Relaxed structures from a DFT study of Si at the Σ3 (112)[1-10] symmetric tilt grain boundary in bcc W

They can include metastable forms and reference structures, such as a clean host or a free molecule. Learned potentials proposed many of the starting structures, and made any amorphous part.

A periodic cell (1 Si and 119 W atoms), relaxed in r2SCAN with the first 18 atoms held:
120
Lattice="8.9633 0 0 4.4816 8.2333 0 0 0 26.0521" pbc="T T T"
W 4.482 0.479 0
W 8.963 0.479 0
W 4.482 3.223 0
W 8.963 3.223 0
W 4.482 5.967 0
W 8.963 5.967 0
W 2.241 2.288 1.37
W 6.722 2.288 1.37
W 6.722 5.033 1.37
W 11.204 5.033 1.37
W 6.722 7.777 1.37
W 11.204 7.777 1.37
W 2.241 2.288 24.682
W 6.722 2.288 24.682
W 6.722 5.033 24.682
W 11.204 5.033 24.682
W 6.722 7.777 24.682
W 11.204 7.777 24.682
W 4.481 1.381 2.636
W 8.963 1.381 2.637
W 4.481 4.125 2.635
W 8.963 4.125 2.635
W 4.481 6.869 2.635
W 8.963 6.87 2.635
W 2.239 0.452 3.938
W 6.721 0.454 3.934
W 2.24 3.199 3.935
W 6.722 3.198 3.935
W 6.721 5.941 3.934
W 11.203 5.94 3.937
W 4.479 2.288 5.224
W 8.962 2.288 5.225
W 4.482 5.034 5.225
W 8.961 5.033 5.225
W 4.48 7.776 5.224
W 8.962 7.776 5.224
W 2.24 1.376 6.518
W 6.721 1.376 6.523
W 2.239 4.114 6.533
W 6.721 4.119 6.524
W 6.721 6.867 6.522
W 11.203 6.865 6.519
W 4.485 0.466 7.819
W 8.959 0.466 7.82
W 4.477 3.212 7.816
W 8.967 3.212 7.816
W 4.479 5.952 7.816
W 8.964 5.952 7.816
W 2.24 2.279 9.137
W 6.722 2.3 9.105
W 6.722 5.037 9.104
W 11.203 5.058 9.11
W 6.721 7.783 9.102
W 11.203 7.78 9.105
W 4.487 1.371 10.4
W 8.956 1.37 10.402
W 4.478 4.113 10.4
W 8.965 4.114 10.399
W 4.506 6.866 10.414
W 8.937 6.868 10.414
Si 2.242 0.472 11.599
W 6.722 0.458 11.648
W 2.24 3.213 11.667
W 6.722 3.227 11.66
W 6.722 5.941 11.661
W 11.203 5.944 11.664
W 4.481 2.267 13.008
W 8.961 2.265 13.008
W 4.482 5.012 13.035
W 8.96 5.012 13.034
W 4.484 7.754 13.02
W 8.959 7.755 13.021
W 2.24 0.449 14.294
W 6.721 0.444 14.38
W 2.24 3.21 14.391
W 6.722 3.184 14.386
W 6.721 5.933 14.401
W 11.203 5.953 14.393
W 4.476 1.363 15.648
W 8.967 1.362 15.648
W 4.484 6.854 15.646
W 8.959 6.853 15.646
W 4.481 4.107 15.654
W 8.963 4.106 15.654
W 2.24 2.281 16.93
W 6.722 2.285 16.94
W 6.721 7.78 16.924
W 11.203 7.782 16.944
W 6.722 5.031 16.951
W 11.204 5.037 16.95
W 4.48 0.459 18.232
W 8.964 0.459 18.231
W 4.479 3.203 18.235
W 8.965 3.202 18.235
W 4.482 5.949 18.234
W 8.962 5.949 18.234
W 2.24 1.367 19.529
W 6.721 1.37 19.53
W 2.24 4.112 19.528
W 6.721 4.114 19.53
W 6.721 6.861 19.53
W 11.203 6.86 19.533
W 4.479 2.282 20.829
W 8.962 2.282 20.829
W 4.48 5.028 20.831
W 8.961 5.028 20.831
W 4.48 7.771 20.829
W 8.961 7.771 20.828
W 6.721 0.45 22.119
W 2.239 0.45 22.117
W 2.239 3.194 22.118
W 6.721 3.194 22.118
W 6.721 5.938 22.116
W 11.202 5.938 22.117
W 4.481 1.38 23.417
W 8.963 1.38 23.417
W 4.481 4.124 23.417
W 8.962 4.124 23.417
W 4.481 6.869 23.417
W 8.962 6.869 23.417

A periodic cell (1 Si and 119 W atoms), relaxed in r2SCAN with the first 18 atoms held:
120
Lattice="8.9633 0 0 4.4816 8.2333 0 0 0 26.0521" pbc="T T T"
W 4.482 0.479 0
W 8.963 0.479 0
W 4.482 3.223 0
W 8.963 3.223 0
W 4.482 5.967 0
W 8.963 5.967 0
W 2.241 2.288 1.37
W 6.722 2.288 1.37
W 6.722 5.033 1.37
W 11.204 5.033 1.37
W 6.722 7.777 1.37
W 11.204 7.777 1.37
W 2.241 2.288 24.682
W 6.722 2.288 24.682
W 6.722 5.033 24.682
W 11.204 5.033 24.682
W 6.722 7.777 24.682
W 11.204 7.777 24.682
W 4.482 1.379 2.635
W 8.964 1.379 2.635
W 4.482 4.123 2.634
W 8.964 4.124 2.634
W 4.482 6.868 2.635
W 8.963 6.868 2.634
W 2.241 0.45 3.933
W 6.723 0.449 3.933
W 2.241 3.194 3.934
W 6.722 3.194 3.933
W 6.722 5.939 3.932
W 11.204 5.939 3.933
W 4.482 2.283 5.223
W 8.963 2.282 5.221
W 4.482 5.027 5.222
W 8.963 5.027 5.223
W 4.481 7.771 5.223
W 8.964 7.771 5.223
W 2.242 1.37 6.522
W 6.723 1.37 6.521
W 2.242 4.115 6.518
W 6.723 4.116 6.519
W 6.721 6.859 6.519
W 11.207 6.86 6.519
W 4.483 0.457 7.814
W 8.965 0.459 7.816
W 4.483 3.203 7.82
W 8.965 3.2 7.814
W 4.483 5.946 7.82
W 8.964 5.947 7.823
W 2.244 2.289 9.1
W 6.722 2.288 9.1
W 6.724 5.035 9.101
W 11.205 5.035 9.102
W 6.72 7.781 9.108
W 11.208 7.781 9.108
W 4.483 1.36 10.403
W 8.964 1.374 10.424
W 4.483 4.1 10.408
W 8.965 4.099 10.393
W 4.483 6.846 10.399
W 8.965 6.857 10.402
W 2.234 0.449 11.673
W 6.733 0.448 11.672
W 2.23 3.181 11.663
W 6.737 3.179 11.664
W 6.731 5.928 11.661
W 11.199 5.929 11.661
W 4.483 2.247 13.025
Si 8.963 2.237 13.025
W 4.483 5.021 13.025
W 8.964 4.981 13.025
W 4.482 7.726 13.025
W 8.964 7.74 13.025
W 2.233 0.461 14.377
W 6.734 0.462 14.378
W 2.229 3.192 14.387
W 6.736 3.192 14.387
W 6.73 5.941 14.391
W 11.198 5.94 14.391
W 4.483 1.369 15.647
W 8.964 1.382 15.627
W 4.483 4.108 15.644
W 8.965 6.866 15.648
W 8.964 4.108 15.66
W 4.483 6.854 15.651
W 6.724 5.043 16.95
W 11.206 5.043 16.949
W 6.721 7.789 16.943
W 11.209 7.789 16.943
W 2.244 2.297 16.951
W 6.722 2.297 16.951
W 4.483 0.463 18.237
W 8.965 0.465 18.235
W 4.483 3.209 18.231
W 8.965 3.206 18.237
W 4.483 5.952 18.232
W 8.965 5.953 18.229
W 2.242 1.376 19.53
W 6.723 1.376 19.53
W 6.722 4.121 19.533
W 11.204 4.121 19.533
W 6.721 6.864 19.532
W 11.207 6.865 19.533
W 4.481 2.287 20.829
W 8.962 2.286 20.83
W 4.481 5.032 20.829
W 8.963 5.032 20.828
W 4.481 7.776 20.829
W 8.963 7.777 20.828
W 2.24 0.452 22.118
W 6.722 0.452 22.119
W 2.241 3.197 22.118
W 6.722 3.197 22.118
W 6.722 5.942 22.119
W 11.204 5.942 22.118
W 4.482 1.381 23.417
W 8.963 1.381 23.417
W 4.481 4.125 23.417
W 8.963 4.126 23.417
W 4.481 6.87 23.417
W 8.963 6.87 23.418

A periodic cell (1 Si and 119 W atoms), relaxed in r2SCAN with the first 18 atoms held:
120
Lattice="8.9633 0 0 4.4816 8.2333 0 0 0 26.0521" pbc="T T T"
W 4.482 0.479 0
W 8.963 0.479 0
W 4.482 3.223 0
W 8.963 3.223 0
W 4.482 5.967 0
W 8.963 5.967 0
W 2.241 2.288 1.37
W 6.722 2.288 1.37
W 6.722 5.033 1.37
W 11.204 5.033 1.37
W 6.722 7.777 1.37
W 11.204 7.777 1.37
W 2.241 2.288 24.682
W 6.722 2.288 24.682
W 6.722 5.033 24.682
W 11.204 5.033 24.682
W 6.722 7.777 24.682
W 11.204 7.777 24.682
W 4.482 1.38 2.636
W 8.963 1.377 2.637
W 4.482 4.124 2.635
W 8.964 4.126 2.636
W 4.482 6.867 2.635
W 8.963 6.868 2.638
W 2.24 0.451 3.935
W 6.724 0.452 3.934
W 2.24 3.197 3.932
W 6.724 3.197 3.933
W 6.721 5.942 3.934
W 11.207 5.943 3.934
W 4.482 2.284 5.224
W 8.964 2.286 5.215
W 4.482 5.028 5.226
W 8.963 5.022 5.23
W 4.482 7.775 5.228
W 8.963 7.771 5.22
W 2.246 1.374 6.516
W 6.719 1.373 6.516
W 6.727 4.12 6.514
W 11.202 4.12 6.514
W 6.727 6.857 6.516
W 11.201 6.857 6.515
W 4.483 0.45 7.813
W 8.964 0.458 7.797
W 4.484 3.205 7.816
W 8.965 3.189 7.834
W 4.483 5.943 7.816
W 8.965 5.964 7.821
W 2.255 2.293 9.088
W 6.712 2.293 9.088
W 6.726 5.032 9.098
W 11.204 5.032 9.099
W 6.7 7.793 9.113
W 11.23 7.792 9.112
W 4.483 1.356 10.391
Si 8.965 1.363 10.379
W 4.484 4.106 10.4
W 8.965 4.118 10.387
W 4.484 6.839 10.393
W 8.965 6.843 10.397
W 2.221 3.172 11.636
W 6.747 3.17 11.636
W 2.245 0.442 11.657
W 6.722 0.441 11.657
W 6.723 5.938 11.659
W 11.207 5.938 11.66
W 4.484 2.269 13.022
W 8.966 2.262 13.006
W 4.483 4.991 13.014
W 8.965 5.004 13.023
W 4.483 7.742 13.015
W 8.965 7.754 13.012
W 2.242 0.46 14.386
W 6.726 0.461 14.385
W 2.241 3.204 14.385
W 6.725 3.205 14.385
W 6.727 5.946 14.392
W 11.202 5.946 14.392
W 4.484 1.365 15.644
W 8.965 1.366 15.646
W 8.965 4.107 15.649
W 4.483 6.86 15.64
W 4.483 4.109 15.653
W 8.965 6.857 15.653
W 2.242 2.296 16.947
W 6.725 2.296 16.946
W 6.723 5.041 16.947
W 11.208 5.041 16.947
W 6.723 7.787 16.946
W 11.207 7.787 16.947
W 4.483 0.463 18.235
W 8.965 0.463 18.235
W 4.484 3.206 18.236
W 8.965 3.206 18.235
W 4.483 5.951 18.238
W 8.965 5.95 18.237
W 2.242 1.374 19.535
W 6.723 1.375 19.534
W 2.242 4.119 19.533
W 6.723 4.119 19.533
W 6.723 6.863 19.533
W 11.205 6.863 19.533
W 4.481 2.286 20.831
W 8.963 2.286 20.831
W 4.482 5.031 20.83
W 8.963 5.031 20.831
W 4.482 7.775 20.831
W 8.963 7.775 20.832
W 2.24 0.452 22.119
W 6.722 0.452 22.119
W 2.241 3.197 22.12
W 6.722 3.197 22.12
W 6.723 5.941 22.12
W 11.204 5.941 22.12
W 4.481 1.381 23.418
W 8.963 1.381 23.418
W 4.482 4.125 23.418
W 8.963 4.125 23.418
W 4.481 6.869 23.419
W 8.963 6.87 23.418

A periodic cell (1 Si and 120 W atoms), relaxed in r2SCAN with the first 18 atoms held:
121
Lattice="8.9633 0 0 4.4816 8.2333 0 0 0 26.0521" pbc="T T T"
W 4.482 0.479 0
W 8.963 0.479 0
W 4.482 3.223 0
W 8.963 3.223 0
W 4.482 5.967 0
W 8.963 5.967 0
W 2.241 2.288 1.37
W 6.722 2.288 1.37
W 6.722 5.033 1.37
W 11.204 5.033 1.37
W 6.722 7.777 1.37
W 11.204 7.777 1.37
W 2.241 2.288 24.682
W 6.722 2.288 24.682
W 6.722 5.033 24.682
W 11.204 5.033 24.682
W 6.722 7.777 24.682
W 11.204 7.777 24.682
W 4.482 1.379 2.62
W 8.963 1.379 2.622
W 4.481 4.123 2.62
W 8.964 4.123 2.621
W 4.481 6.867 2.621
W 8.963 6.867 2.621
W 6.722 0.45 3.916
W 2.24 0.451 3.914
W 2.24 3.195 3.913
W 6.722 3.194 3.914
W 6.721 5.937 3.913
W 11.203 5.938 3.915
W 4.481 2.281 5.193
W 8.963 2.281 5.198
W 4.479 5.026 5.196
W 8.964 5.023 5.197
W 4.479 7.772 5.197
W 8.965 7.769 5.191
W 2.241 1.371 6.48
W 6.728 1.373 6.487
W 2.239 4.113 6.488
W 6.722 4.112 6.484
W 6.719 6.855 6.469
W 11.206 6.861 6.487
W 4.493 0.454 7.762
W 8.965 0.463 7.793
W 4.478 3.203 7.768
W 8.964 3.2 7.794
W 4.476 5.95 7.775
W 8.969 5.941 7.774
W 6.712 5.037 9.05
W 6.728 7.75 8.991
W 2.236 2.281 9.06
W 6.723 2.293 9.062
W 11.2 5.047 9.05
W 11.217 7.791 9.07
W 4.508 1.378 10.326
W 4.438 4.138 10.333
W 8.998 6.827 10.34
W 8.98 1.38 10.43
W 8.929 4.119 10.372
W 4.481 6.871 10.376
W 2.423 0.27 11.434
W 6.713 0.469 11.635
W 2.219 3.306 11.559
W 6.546 3.266 11.59
W 6.706 5.917 11.644
W 11.199 5.986 11.642
Si 1.479 1.576 13.029
W 4.354 2.228 13.027
W 8.398 2.474 13.025
W 4.423 5.019 13.025
W 8.94 5.095 13.026
W 9.025 7.747 13.026
W 4.486 7.767 13.026
W 6.713 0.472 14.417
W 6.706 5.919 14.408
W 11.198 5.988 14.41
W 2.221 3.309 14.492
W 6.546 3.269 14.461
W 2.427 0.27 14.62
W 8.982 1.382 15.621
W 4.509 1.38 15.727
W 4.439 4.141 15.72
W 8.93 4.12 15.68
W 8.999 6.828 15.713
W 4.481 6.873 15.675
W 2.237 2.283 16.992
W 6.724 2.294 16.99
W 6.712 5.038 17.002
W 11.201 5.049 17.002
W 11.218 7.793 16.982
W 6.729 7.751 17.062
W 4.494 0.455 18.291
W 8.965 0.464 18.258
W 4.479 3.205 18.284
W 8.965 3.201 18.257
W 8.969 5.942 18.278
W 4.476 5.951 18.277
W 2.242 1.372 19.573
W 6.728 1.375 19.565
W 2.239 4.114 19.564
W 6.722 4.113 19.568
W 6.72 6.856 19.583
W 11.206 6.863 19.565
W 4.482 2.282 20.86
W 8.963 2.283 20.854
W 4.479 5.028 20.856
W 8.964 5.024 20.854
W 4.479 7.774 20.855
W 8.966 7.77 20.861
W 2.239 0.452 22.138
W 6.723 0.45 22.136
W 2.24 3.196 22.139
W 6.722 3.195 22.138
W 6.722 5.938 22.139
W 11.204 5.939 22.136
W 4.482 1.379 23.432
W 8.963 1.379 23.43
W 4.481 4.123 23.432
W 8.964 4.123 23.431
W 4.481 6.868 23.432
W 8.963 6.868 23.431

A slab (1 Si and 119 W atoms), relaxed in r2SCAN with the first 18 atoms held:
120
Lattice="8.9633 0 0 4.4816 8.2333 0 0 0 37.33" pbc="T T F"
W 2.239 2.252 17.942
W 6.721 2.252 17.942
W 6.721 4.997 17.942
W 11.203 4.997 17.942
W 6.721 7.741 17.942
W 11.203 7.741 17.942
W 4.48 0.487 19.323
W 8.961 0.487 19.323
W 4.48 3.231 19.323
W 8.962 3.231 19.323
W 4.48 5.976 19.323
W 8.962 5.976 19.323
W 2.239 2.33 20.679
W 6.721 2.33 20.679
W 6.721 5.074 20.679
W 11.203 5.074 20.679
W 6.721 7.819 20.679
W 11.203 7.819 20.679
W 4.489 2.187 6.505
W 8.971 2.187 6.505
W 4.489 4.932 6.505
W 8.971 4.932 6.505
W 4.489 7.676 6.505
W 8.971 7.676 6.505
W 2.247 0.419 7.603
W 6.729 0.419 7.603
W 2.247 3.164 7.602
W 6.729 3.164 7.602
W 6.729 5.908 7.602
W 11.211 5.908 7.603
W 4.487 1.376 8.914
W 8.969 1.376 8.914
W 4.487 4.12 8.914
W 8.969 4.12 8.914
W 4.487 6.865 8.914
W 8.969 6.865 8.914
W 2.245 2.275 10.197
W 6.726 2.275 10.197
W 6.726 5.02 10.197
W 11.208 5.02 10.197
W 6.726 7.764 10.197
W 11.208 7.764 10.197
W 4.485 0.435 11.521
W 8.966 0.435 11.521
W 4.485 3.179 11.522
W 8.966 3.179 11.521
W 4.485 5.923 11.521
W 8.966 5.923 11.521
W 2.243 1.34 12.797
W 6.724 1.34 12.797
W 2.243 4.085 12.797
W 6.724 4.085 12.797
W 6.724 6.829 12.797
W 11.206 6.829 12.797
W 4.482 2.264 14.096
W 8.964 2.264 14.096
W 4.483 5.009 14.096
W 8.964 5.009 14.096
W 4.483 7.753 14.096
W 8.964 7.753 14.096
W 2.241 0.425 15.376
W 6.723 0.426 15.376
W 2.241 3.17 15.376
W 6.723 3.169 15.376
W 6.723 5.914 15.376
W 11.204 5.914 15.376
W 4.481 1.354 16.685
W 8.963 1.354 16.685
W 4.481 4.098 16.685
W 8.963 4.098 16.685
W 4.481 6.843 16.685
W 8.963 6.843 16.685
W 4.481 1.415 21.954
W 8.962 1.415 21.955
W 4.481 4.16 21.954
W 8.963 4.16 21.954
W 4.479 6.904 21.952
W 8.964 6.904 21.952
W 2.239 0.491 23.249
W 6.721 0.495 23.248
W 2.24 3.241 23.249
W 6.721 3.238 23.248
W 6.721 5.982 23.243
W 11.203 5.982 23.251
W 4.48 2.317 24.534
W 8.963 2.318 24.534
W 4.483 5.063 24.535
W 8.96 5.063 24.534
W 4.48 7.804 24.536
W 8.963 7.804 24.535
W 2.241 1.413 25.802
W 6.722 1.407 25.82
W 6.722 4.154 25.817
W 11.204 4.152 25.826
W 6.722 6.898 25.817
W 11.204 6.897 25.816
W 4.483 0.509 27.131
W 8.961 0.509 27.131
W 4.479 3.253 27.136
W 8.966 3.253 27.136
W 4.477 5.995 27.143
W 8.967 5.996 27.143
W 2.241 2.324 28.421
W 6.723 2.344 28.42
W 6.723 5.079 28.419
W 11.204 5.11 28.442
W 6.723 7.822 28.351
W 11.204 7.839 28.426
W 4.48 1.416 29.734
W 8.968 1.416 29.733
W 4.472 4.136 29.738
W 8.975 4.137 29.738
W 4.52 6.91 29.744
W 8.924 6.911 29.747
Si 2.243 0.396 30.801
W 6.725 0.411 30.827
W 2.242 3.12 30.802
W 6.723 3.128 30.831
W 6.722 5.868 30.799
W 11.206 5.942 30.825

A slab (1 Si and 120 W atoms), relaxed in r2SCAN with the first 18 atoms held:
121
Lattice="8.9633 0 0 4.4816 8.2333 0 0 0 37.33" pbc="T T F"
W 2.239 2.252 17.942
W 6.721 2.252 17.942
W 6.721 4.997 17.942
W 11.203 4.997 17.942
W 6.721 7.741 17.942
W 11.203 7.741 17.942
W 4.48 0.487 19.323
W 8.961 0.487 19.323
W 4.48 3.231 19.323
W 8.962 3.231 19.323
W 4.48 5.976 19.323
W 8.962 5.976 19.323
W 2.239 2.33 20.679
W 6.721 2.33 20.679
W 6.721 5.074 20.679
W 11.203 5.074 20.679
W 6.721 7.819 20.679
W 11.203 7.819 20.679
W 4.49 2.188 6.504
W 8.971 2.188 6.504
W 4.49 4.932 6.504
W 8.971 4.932 6.504
W 4.49 7.677 6.504
W 8.971 7.677 6.504
W 2.248 0.42 7.602
W 6.729 0.42 7.602
W 2.248 3.164 7.602
W 6.729 3.164 7.601
W 6.729 5.909 7.602
W 11.211 5.909 7.602
W 4.487 1.376 8.913
W 8.969 1.376 8.913
W 4.487 4.121 8.913
W 8.969 4.121 8.913
W 4.487 6.865 8.913
W 8.969 6.865 8.913
W 2.245 2.276 10.196
W 6.726 2.276 10.196
W 6.726 5.02 10.196
W 11.208 5.02 10.196
W 6.726 7.765 10.196
W 11.208 7.765 10.196
W 4.485 0.435 11.521
W 8.967 0.435 11.521
W 4.485 3.179 11.521
W 8.967 3.179 11.521
W 4.485 5.924 11.521
W 8.967 5.924 11.521
W 2.243 1.34 12.796
W 6.724 1.34 12.796
W 2.243 4.085 12.796
W 6.725 4.085 12.796
W 6.725 6.829 12.796
W 11.206 6.829 12.796
W 4.483 2.265 14.095
W 8.964 2.265 14.096
W 4.483 5.009 14.096
W 8.964 5.009 14.096
W 4.483 7.754 14.096
W 8.964 7.753 14.096
W 2.241 0.426 15.376
W 6.723 0.426 15.375
W 2.241 3.17 15.376
W 6.723 3.17 15.376
W 6.723 5.914 15.376
W 11.204 5.914 15.376
W 4.481 1.354 16.684
W 8.963 1.354 16.684
W 4.481 4.098 16.684
W 8.963 4.098 16.684
W 4.481 6.843 16.684
W 8.963 6.843 16.684
W 4.481 1.415 21.954
W 8.962 1.415 21.952
W 4.481 4.158 21.953
W 8.962 4.159 21.953
W 4.481 6.904 21.952
W 8.963 6.904 21.954
W 2.239 0.493 23.248
W 6.721 0.493 23.248
W 2.239 3.239 23.248
W 6.721 3.239 23.248
W 6.721 5.981 23.246
W 11.202 5.981 23.245
W 4.48 2.314 24.536
W 8.962 2.318 24.533
W 4.48 5.059 24.536
W 8.962 5.061 24.536
W 4.48 7.804 24.529
W 8.961 7.804 24.537
W 2.242 1.412 25.815
W 6.719 1.412 25.816
W 6.723 4.156 25.817
W 11.202 4.156 25.817
W 6.73 6.898 25.82
W 11.195 6.899 25.82
W 8.963 0.491 27.101
W 4.481 3.243 27.146
W 8.962 3.252 27.133
W 4.481 5.987 27.134
W 8.963 5.995 27.146
W 4.481 0.507 27.152
W 2.243 2.352 28.415
W 6.72 2.352 28.416
W 6.718 5.093 28.425
W 11.207 5.093 28.425
W 6.728 7.837 28.418
W 11.197 7.837 28.418
W 8.962 1.337 29.622
W 4.484 4.141 29.75
W 4.481 6.859 29.707
W 4.481 1.391 29.775
W 8.962 4.157 29.759
W 8.962 6.897 29.755
W 6.696 5.93 30.837
W 11.231 5.93 30.835
W 2.182 0.44 30.856
W 6.782 0.438 30.856
W 2.223 3.184 30.862
W 6.743 3.182 30.864
Si 8.967 2.424 31.91
